Relaxed point defects in Mg5Te4Se (P3m1)

Each is one defect in a periodic cell, named by the atoms that it adds and removes. Nearby atoms may have rearranged, and its site needn't be the most stable one. Unless it was free, the lattice is the bulk crystal's, which may come from another functional.

Tl in place of one Mg atom (Mg39Se8Te32Tl, charge +1), relaxed in r2SCAN+rVV10:
80
Lattice="8.9805 0 0 4.4902 7.7773 0 0 0 36.4915" pbc="T T T"
Mg 4.509 0.017 0.101
Mg 11.212 3.883 0.133
Mg 6.737 3.91 0.169
Mg 4.506 7.763 0.17
Se 4.497 2.617 0.649
Se 8.972 2.586 0.633
Se 11.24 6.483 0.649
Se 6.768 6.503 0.673
Mg 4.48 2.591 3.239
Mg 8.964 2.578 3.233
Mg 11.214 6.471 3.239
Mg 6.743 6.482 3.259
Te 11.204 3.874 4.149
Te 4.488 0 4.169
Te 6.725 3.881 4.155
Te 13.459 7.762 4.153
Mg 0.011 0.009 6.989
Mg 4.504 0.012 6.997
Mg 2.255 3.898 6.986
Mg 6.747 3.898 6.99
Se 4.506 2.611 7.562
Se 8.997 2.606 7.56
Se 6.753 6.496 7.558
Se 11.244 6.494 7.562
Mg 4.479 2.584 10.137
Mg 8.97 2.581 10.136
Mg 6.725 6.469 10.135
Mg 11.216 6.469 10.137
Te 6.721 3.875 11.087
Te 11.21 3.874 11.088
Te 8.966 7.763 11.084
Te 13.458 7.763 11.086
Mg 0.012 0.015 13.889
Mg 4.502 0.015 13.887
Mg 2.257 3.905 13.891
Mg 6.747 3.905 13.89
Te 4.505 2.61 14.845
Te 8.994 2.611 14.845
Te 6.751 6.5 14.847
Te 11.24 6.5 14.846
Mg 4.475 2.576 17.637
Mg 8.962 2.576 17.636
Mg 6.719 6.466 17.64
Mg 11.208 6.468 17.638
Te 6.715 3.87 18.613
Te 11.205 3.871 18.603
Te 8.959 7.76 18.615
Te 13.45 7.759 18.613
Mg 0.014 0.015 21.387
Mg 4.504 0.018 21.39
Mg 2.255 3.902 21.375
Mg 6.748 3.907 21.386
Te 4.503 2.617 22.372
Te 8.996 2.612 22.377
Te 6.752 6.501 22.377
Te 11.242 6.494 22.37
Mg 4.463 2.583 25.134
Mg 8.96 2.572 25.138
Mg 6.722 6.464 25.14
Mg 11.207 6.452 25.133
Te 6.712 3.866 26.15
Te 8.969 7.765 26.132
Te 13.446 7.754 26.148
Te 11.193 3.864 26.179
Mg 4.525 0.029 28.879
Mg 2.304 3.929 28.94
Mg 6.707 3.908 28.904
Mg 4.493 7.737 28.901
Te 8.99 2.592 29.891
Te 6.777 6.505 29.877
Te 4.512 2.599 29.964
Te 11.233 6.51 29.962
Mg 6.922 6.58 32.609
Mg 4.446 2.617 32.728
Mg 11.199 6.429 32.723
Tl 8.814 2.466 32.758
Te 4.575 0.06 33.757
Te 11.142 3.842 33.763
Te 6.638 4.048 33.766
Te 4.571 7.567 33.764

Tl in place of one Mg atom (Mg39Se8Te32Tl, charge -1), relaxed in r2SCAN+rVV10:
80
Lattice="8.9805 0 0 4.4902 7.7773 0 0 0 36.4915" pbc="T T T"
Mg 0.013 0.014 0.35
Se 9.019 2.727 0.45
Se 4.51 2.612 0.541
Se 11.14 6.444 0.474
Se 6.866 6.463 0.454
Mg 9.005 2.731 3.02
Mg 6.864 6.446 3.024
Mg 11.111 6.427 3.046
Mg 4.488 2.597 3.123
Te 8.982 0.007 3.296
Te 6.736 3.896 4.092
Te 4.493 0.025 4.176
Te 2.259 3.893 4.164
Tl 13.382 7.631 6.599
Mg 6.814 3.918 6.962
Mg 11.166 3.888 7.009
Mg 8.964 7.761 7.018
Se 4.509 2.624 7.597
Se 8.991 2.724 7.655
Se 6.94 6.386 7.696
Se 10.927 6.319 7.764
Mg 4.495 2.604 10.146
Mg 8.975 2.585 10.155
Mg 11.117 6.422 10.247
Mg 6.763 6.46 10.186
Te 13.431 7.731 11.116
Te 2.242 3.824 11.24
Te 6.73 3.866 11.199
Te 4.447 0.048 11.258
Mg 0.01 0.007 13.869
Mg 6.761 3.907 13.946
Mg 4.501 0.049 13.996
Mg 2.268 3.895 13.982
Te 8.999 2.586 14.935
Te 6.741 6.508 14.935
Te 11.248 6.507 14.942
Te 4.526 2.637 14.991
Mg 4.485 2.587 17.745
Mg 8.968 2.577 17.699
Mg 6.719 6.473 17.699
Mg 11.225 6.475 17.704
Te 6.731 3.883 18.701
Te 11.206 3.88 18.694
Te 8.968 7.759 18.69
Te 13.461 7.767 18.7
Mg 0.011 0.014 21.472
Mg 4.504 0.016 21.462
Mg 2.26 3.904 21.465
Mg 6.748 3.904 21.473
Te 4.505 2.609 22.442
Te 8.999 2.612 22.428
Te 6.754 6.502 22.429
Te 11.238 6.498 22.434
Mg 4.475 2.578 25.236
Mg 8.968 2.586 25.209
Mg 6.73 6.466 25.211
Mg 11.205 6.465 25.219
Te 13.457 7.764 26.144
Te 6.724 3.875 26.173
Te 11.201 3.873 26.181
Te 8.962 7.756 26.184
Mg 0.013 0.006 28.935
Mg 6.771 3.908 28.976
Mg 11.212 3.901 28.986
Mg 8.983 7.77 28.989
Te 4.509 2.613 29.836
Te 8.992 2.577 29.936
Te 6.73 6.499 29.932
Te 11.253 6.501 29.903
Mg 4.496 2.596 32.63
Mg 11.272 6.503 32.725
Mg 8.967 2.511 32.765
Mg 6.667 6.5 32.759
Te 4.48 0.007 33.528
Te 2.247 3.87 33.54
Te 6.718 3.872 33.592
Te 13.449 7.754 33.839
Mg 4.514 0.023 36.332
Mg 2.27 3.91 36.341
Mg 6.755 3.908 36.393

Tl in place of one Mg atom (Mg89Se18Te72Tl, atomic moments summing to 0.6 μB), relaxed in r2SCAN+rVV10:
180
Lattice="13.4707 0 0 6.7354 11.666 0 0 0 36.4915" pbc="T T T"
Mg 0.007 0.003 0.014
Se 4.5 2.598 0.606
Se 8.989 2.596 0.605
Se 13.48 2.628 0.575
Se 6.743 6.486 0.605
Se 11.235 6.486 0.612
Se 15.724 6.484 0.615
Se 9.016 10.359 0.576
Se 13.478 10.375 0.614
Se 17.942 10.358 0.581
Mg 13.468 2.664 3.126
Mg 9.046 10.327 3.128
Mg 17.888 10.324 3.135
Mg 4.493 2.591 3.166
Mg 8.972 2.589 3.164
Mg 6.732 6.472 3.164
Mg 11.225 6.477 3.174
Mg 15.714 6.474 3.177
Mg 13.468 10.367 3.176
Te 6.731 11.66 3.881
Te 11.212 3.883 4.149
Te 8.973 7.764 4.15
Te 4.494 0.005 4.155
Te 8.971 0.006 4.155
Te 2.252 3.882 4.155
Te 6.733 3.885 4.155
Te 4.493 7.763 4.155
Te 13.47 7.774 4.156
Tl 0.022 0.016 6.889
Mg 11.2 3.944 6.95
Mg 4.562 0.002 6.956
Mg 8.935 0.001 6.957
Mg 2.284 3.95 6.955
Mg 6.742 3.892 6.959
Mg 4.47 7.738 6.957
Mg 9.014 7.729 6.951
Mg 13.48 7.783 6.956
Se 4.501 2.599 7.596
Se 8.985 2.597 7.595
Se 6.742 6.482 7.596
Se 11.24 6.49 7.606
Se 15.719 6.495 7.609
Se 17.755 10.251 7.648
Se 13.483 10.365 7.61
Se 13.478 2.874 7.656
Se 9.224 10.238 7.654
Mg 4.485 2.587 10.165
Mg 8.975 2.586 10.164
Mg 13.462 2.624 10.196
Mg 6.731 6.474 10.164
Mg 11.221 6.475 10.171
Mg 15.713 6.479 10.172
Mg 9.005 10.344 10.194
Mg 17.931 10.347 10.192
Mg 13.469 10.366 10.173
Te 6.732 3.884 11.138
Te 13.466 7.773 11.145
Te 6.733 11.662 11.094
Te 4.498 0.004 11.161
Te 8.969 0.006 11.161
Te 2.254 3.891 11.161
Te 11.202 3.889 11.165
Te 4.492 7.757 11.163
Te 8.972 7.753 11.163
Mg 0.01 0.008 13.908
Mg 4.503 0.011 13.949
Mg 8.988 0.012 13.949
Mg 2.259 3.898 13.949
Mg 6.744 3.895 13.934
Mg 13.48 7.785 13.94
Mg 11.23 3.897 13.952
Mg 4.502 7.782 13.95
Mg 8.988 7.781 13.951
Te 4.502 2.601 14.909
Te 8.984 2.602 14.91
Te 13.48 2.594 14.898
Te 6.745 6.482 14.909
Te 11.236 6.49 14.909
Te 15.723 6.491 14.909
Te 8.985 10.38 14.899
Te 13.481 10.375 14.908
Te 17.976 10.381 14.898
Mg 4.483 2.583 17.702
Mg 8.97 2.583 17.703
Mg 13.462 2.58 17.694
Mg 6.727 6.47 17.702
Mg 11.218 6.471 17.702
Mg 15.707 6.471 17.702
Mg 8.97 10.36 17.694
Mg 13.462 10.359 17.701
Mg 17.954 10.36 17.694
Te 6.727 3.88 18.67
Te 11.219 3.877 18.664
Te 15.706 3.878 18.665
Te 8.972 7.769 18.664
Te 13.463 7.769 18.669
Te 17.953 7.769 18.664
Te 11.216 11.655 18.664
Te 15.709 11.655 18.664
Te 20.198 11.655 18.662
Mg 0.012 0.009 21.451
Mg 4.502 0.009 21.453
Mg 8.993 0.008 21.453
Mg 2.257 3.897 21.453
Mg 6.748 3.897 21.457
Mg 11.238 3.897 21.453
Mg 4.503 7.786 21.452
Mg 8.993 7.786 21.453
Mg 13.483 7.786 21.456
Te 4.502 2.6 22.416
Te 8.994 2.6 22.416
Te 13.483 2.6 22.416
Te 6.748 6.49 22.416
Te 11.238 6.489 22.416
Te 15.729 6.489 22.416
Te 8.992 10.378 22.416
Te 13.483 10.379 22.416
Te 17.974 10.378 22.416
Mg 4.483 2.586 25.203
Mg 8.976 2.586 25.203
Mg 13.465 2.585 25.203
Mg 6.73 6.477 25.203
Mg 11.219 6.474 25.203
Mg 15.71 6.474 25.203
Mg 8.974 10.364 25.203
Mg 13.465 10.365 25.203
Mg 17.955 10.364 25.202
Te 6.73 3.884 26.154
Te 11.221 3.883 26.162
Te 15.71 3.883 26.162
Te 8.976 7.773 26.161
Te 13.465 7.772 26.156
Te 17.955 7.773 26.161
Te 11.219 11.66 26.162
Te 15.711 11.66 26.163
Te 20.199 11.66 26.163
Mg 6.744 3.896 28.942
Mg 13.479 7.784 28.944
Mg 0.009 0.007 28.951
Mg 4.496 0.006 28.951
Mg 8.992 0.006 28.951
Mg 2.251 3.894 28.951
Mg 11.237 3.894 28.951
Mg 4.499 7.788 28.95
Mg 8.988 7.788 28.951
Te 4.5 2.6 29.906
Te 8.987 2.6 29.907
Te 13.479 2.596 29.917
Te 6.743 6.487 29.907
Te 11.233 6.488 29.906
Te 15.723 6.489 29.906
Te 8.986 10.379 29.917
Te 13.479 10.375 29.906
Te 17.972 10.378 29.918
Mg 4.491 2.59 32.694
Mg 8.97 2.588 32.694
Mg 13.464 2.575 32.71
Mg 6.729 6.471 32.694
Mg 11.223 6.476 32.694
Mg 15.707 6.477 32.693
Mg 8.965 10.368 32.71
Mg 13.466 10.36 32.693
Mg 17.964 10.368 32.71
Te 2.243 3.884 33.651
Te 6.731 3.885 33.672
Te 11.216 3.884 33.654
Te 4.484 7.767 33.655
Te 8.975 7.767 33.655
Te 13.466 7.771 33.671
Te 11.224 11.662 33.652
Te 15.707 11.661 33.655
Te 20.2 11.659 33.7
Mg 4.512 0.008 36.44
Mg 8.975 0.005 36.444
Mg 2.263 3.902 36.439
Mg 11.224 3.903 36.442
Mg 4.492 7.768 36.444
Mg 8.993 7.768 36.443
Mg 6.744 3.893 36.462
Mg 13.479 7.781 36.462

Tl in place of one Mg atom (Mg39Se8Te32Tl, charge +1), relaxed in HSE06:
80
Lattice="8.9805 0 0 4.4902 7.7773 0 0 0 36.4915" pbc="T T T"
Se 4.508 2.605 0.61
Se 9.004 2.613 0.605
Se 6.761 6.498 0.607
Se 11.249 6.499 0.625
Mg 4.469 2.568 3.137
Mg 8.973 2.686 3.125
Mg 6.821 6.417 3.128
Mg 11.106 6.404 3.146
Te 13.453 7.759 3.976
Te 4.468 0 4.228
Te 2.243 3.853 4.221
Te 6.702 3.861 4.177
Tl 0.054 0.044 6.772
Mg 6.678 3.861 6.944
Mg 4.519 0.035 7.003
Mg 2.3 3.898 6.994
Se 4.497 2.595 7.642
Se 8.976 2.655 7.656
Se 6.769 6.454 7.658
Se 11.265 6.502 7.661
Mg 4.477 2.576 10.229
Mg 8.954 2.571 10.278
Mg 6.701 6.461 10.278
Mg 11.251 6.485 10.269
Te 11.206 3.877 11.124
Te 8.968 7.749 11.119
Te 6.708 3.866 11.17
Te 13.466 7.773 11.202
Mg 0.018 0.018 14.031
Mg 4.505 0.01 13.967
Mg 2.258 3.904 13.97
Mg 6.743 3.899 14.004
Te 4.497 2.601 14.879
Te 9 2.621 14.896
Te 6.763 6.496 14.894
Te 11.237 6.495 14.883
Mg 4.468 2.572 17.708
Mg 8.964 2.578 17.719
Mg 6.721 6.464 17.718
Mg 11.204 6.462 17.709
Te 6.709 3.867 18.631
Te 11.206 3.87 18.638
Te 8.961 7.758 18.638
Te 13.447 7.757 18.628
Mg 0.013 0.018 21.442
Mg 4.505 0.019 21.449
Mg 2.259 3.908 21.449
Mg 6.748 3.906 21.444
Te 4.507 2.614 22.385
Te 8.997 2.614 22.379
Te 6.751 6.502 22.38
Te 11.243 6.503 22.384
Mg 4.475 2.58 25.179
Mg 8.965 2.581 25.175
Mg 6.72 6.468 25.175
Mg 11.211 6.469 25.178
Te 6.718 3.875 26.127
Te 11.208 3.875 26.126
Te 8.962 7.763 26.126
Te 13.454 7.764 26.125
Mg 0.017 0.018 28.905
Mg 4.504 0.017 28.906
Mg 2.26 3.905 28.907
Mg 6.751 3.905 28.908
Te 4.508 2.611 29.884
Te 8.999 2.611 29.887
Te 6.753 6.5 29.885
Te 11.244 6.501 29.88
Mg 4.472 2.574 32.647
Mg 8.961 2.575 32.649
Mg 6.719 6.462 32.648
Mg 11.209 6.462 32.642
Te 6.713 3.868 33.644
Te 11.205 3.869 33.641
Te 8.962 7.756 33.641
Te 13.45 7.757 33.643
Mg 0.02 0.015 36.383
Mg 4.512 0.019 36.385
Mg 2.271 3.902 36.385
Mg 6.745 3.898 36.388

Tl in place of one Mg atom (Mg39Se8Te32Tl, atomic moments summing to 0.7 μB), relaxed in HSE06:
80
Lattice="8.9805 0 0 4.4902 7.7773 0 0 0 36.4915" pbc="T T T"
Mg 0.011 0.007 0.014
Se 9.002 2.637 0.548
Se 6.782 6.482 0.549
Se 4.504 2.601 0.573
Se 11.214 6.477 0.561
Mg 4.475 2.573 3.132
Mg 8.977 2.65 3.101
Mg 6.79 6.44 3.103
Mg 11.143 6.426 3.118
Te 13.453 7.76 3.85
Te 6.714 3.869 4.129
Te 2.241 3.86 4.166
Te 8.964 7.773 4.172
Tl 0.03 0.023 6.844
Mg 6.727 3.887 6.934
Mg 11.235 3.909 6.969
Mg 9 7.769 6.976
Se 4.499 2.597 7.609
Se 8.989 2.809 7.675
Se 6.917 6.387 7.675
Se 11.103 6.412 7.674
Mg 4.484 2.583 10.182
Mg 8.97 2.614 10.227
Mg 6.752 6.454 10.228
Mg 11.194 6.457 10.226
Te 13.461 7.767 11.135
Te 4.478 0.006 11.199
Te 2.25 3.865 11.198
Te 6.707 3.867 11.201
Mg 0.014 0.018 13.929
Mg 4.506 0.023 13.981
Mg 2.267 3.902 13.981
Mg 6.744 3.904 13.985
Te 4.509 2.611 14.942
Te 8.998 2.605 14.91
Te 6.747 6.506 14.912
Te 11.249 6.503 14.912
Mg 4.473 2.576 17.725
Mg 8.966 2.577 17.701
Mg 6.718 6.468 17.702
Mg 11.214 6.469 17.701
Te 6.72 3.873 18.659
Te 11.203 3.876 18.661
Te 8.963 7.754 18.661
Te 13.453 7.762 18.66
Mg 0.013 0.018 21.447
Mg 2.258 3.908 21.45
Mg 6.748 3.907 21.447
Mg 4.504 0.017 21.45
Te 4.507 2.613 22.403
Te 8.996 2.613 22.398
Te 6.751 6.502 22.399
Te 11.243 6.502 22.403
Mg 4.472 2.578 25.194
Mg 8.962 2.58 25.185
Mg 6.719 6.466 25.186
Mg 11.207 6.467 25.191
Te 6.716 3.874 26.143
Te 11.203 3.873 26.144
Te 8.959 7.759 26.145
Te 13.452 7.762 26.136
Mg 0.013 0.013 28.922
Mg 4.498 0.008 28.935
Mg 6.753 3.905 28.932
Mg 11.229 3.903 28.934
Te 4.504 2.61 29.868
Te 8.993 2.601 29.899
Te 6.744 6.498 29.898
Te 11.244 6.5 29.886
Mg 4.478 2.577 32.651
Mg 8.964 2.557 32.69
Mg 6.704 6.47 32.688
Mg 11.229 6.474 32.676
Te 6.713 3.867 33.624
Te 11.212 3.87 33.605
Te 8.965 7.761 33.603
Te 13.452 7.756 33.695
Mg 4.505 0.012 36.38
Mg 2.264 3.898 36.383
Mg 6.742 3.894 36.4

Tl in place of one Mg atom (Mg39Se8Te32Tl, charge -1), relaxed in HSE06:
80
Lattice="8.9805 0 0 4.4902 7.7773 0 0 0 36.4915" pbc="T T T"
Mg 0.018 0.018 0.349
Se 9.019 2.726 0.445
Se 4.511 2.614 0.538
Se 11.148 6.449 0.47
Se 6.864 6.465 0.451
Mg 9.002 2.733 3.015
Mg 6.864 6.443 3.021
Mg 11.11 6.425 3.041
Mg 4.485 2.597 3.121
Te 8.981 0.007 3.3
Te 6.733 3.893 4.095
Te 4.494 0.025 4.177
Te 2.255 3.89 4.167
Tl 13.385 7.633 6.594
Mg 6.82 3.919 6.964
Mg 11.16 3.888 7.01
Mg 8.964 7.755 7.016
Se 4.507 2.621 7.597
Se 8.991 2.715 7.657
Se 6.932 6.388 7.696
Se 10.936 6.324 7.762
Mg 4.489 2.599 10.152
Mg 8.972 2.585 10.159
Mg 11.115 6.418 10.249
Mg 6.761 6.453 10.189
Te 13.431 7.731 11.125
Te 2.24 3.821 11.244
Te 6.723 3.859 11.205
Te 4.443 0.044 11.26
Mg 0.014 0.01 13.88
Mg 4.503 0.049 14.002
Mg 2.269 3.897 13.988
Mg 6.764 3.909 13.956
Te 9.002 2.588 14.932
Te 6.743 6.51 14.933
Te 11.253 6.509 14.937
Te 4.525 2.638 14.984
Mg 4.483 2.586 17.741
Mg 8.967 2.575 17.698
Mg 6.717 6.472 17.699
Mg 11.221 6.473 17.702
Te 6.732 3.883 18.694
Te 11.204 3.879 18.688
Te 8.967 7.758 18.686
Te 13.457 7.765 18.693
Mg 0.015 0.017 21.472
Mg 4.508 0.021 21.466
Mg 2.264 3.908 21.468
Mg 6.75 3.907 21.473
Te 4.508 2.613 22.445
Te 9.001 2.615 22.429
Te 6.757 6.503 22.431
Te 11.243 6.503 22.437
Mg 4.471 2.576 25.242
Mg 8.965 2.584 25.216
Mg 6.726 6.465 25.217
Mg 11.203 6.464 25.225
Te 13.452 7.761 26.144
Te 6.72 3.874 26.167
Te 11.2 3.873 26.176
Te 8.959 7.755 26.179
Mg 0.015 0.009 28.938
Mg 6.774 3.911 28.972
Mg 11.216 3.902 28.982
Mg 8.986 7.773 28.985
Te 4.512 2.615 29.837
Te 8.995 2.583 29.931
Te 6.735 6.501 29.927
Te 11.252 6.501 29.902
Mg 4.493 2.594 32.631
Mg 11.272 6.502 32.725
Mg 8.967 2.507 32.759
Mg 6.664 6.5 32.754
Te 4.478 0.004 33.533
Te 2.244 3.87 33.543
Te 6.718 3.872 33.592
Te 13.45 7.753 33.846
Mg 4.517 0.022 36.331
Mg 2.27 3.914 36.34
Mg 6.759 3.912 36.386
